Relaxed crystal structures

Ba3InN (Pm-3m), relaxed in r2SCAN+rVV10:
{"group": "Pm-3m", "cell": {"a": 5.56}, "sites": [["Ba", "3c", 0, 0.5, 0.5], ["N", "1b", 0.5, 0.5, 0.5], ["In", "1a", 0, 0, 0]]}

RbBa3N (P63/mmc), relaxed in r2SCAN+rVV10:
{"group": "P6_3/mmc", "cell": {"a": 9.429, "c": 6.951}, "sites": [["Ba", "6h", 0.1273, 0.2546, 0.25], ["N", "2a", 0, 0, 0], ["Rb", "2d", "1/3", "2/3", 0.75]]}

Ba3MgN (P63/mmc), relaxed in r2SCAN+rVV10:
{"group": "P6_3/mmc", "cell": {"a": 8.058, "c": 6.833}, "sites": [["Ba", "6h", 0.1496, 0.2992, 0.25], ["N", "2a", 0, 0, 0], ["Mg", "2d", "1/3", "2/3", 0.75]]}

NaBa7N2 (P-6m2), relaxed in r2SCAN+rVV10:
{"group": "P-6m2", "cell": {"a": 8.686, "c": 6.954}, "sites": [["Ba", "3j", 0.1385, 0.8615, 0], ["Ba", "3k", 0.8612, 0.1388, 0.5], ["N", "2g", 0, 0, 0.249], ["Ba", "1d", "1/3", "2/3", 0.5], ["Na", "1e", "2/3", "1/3", 0]]}
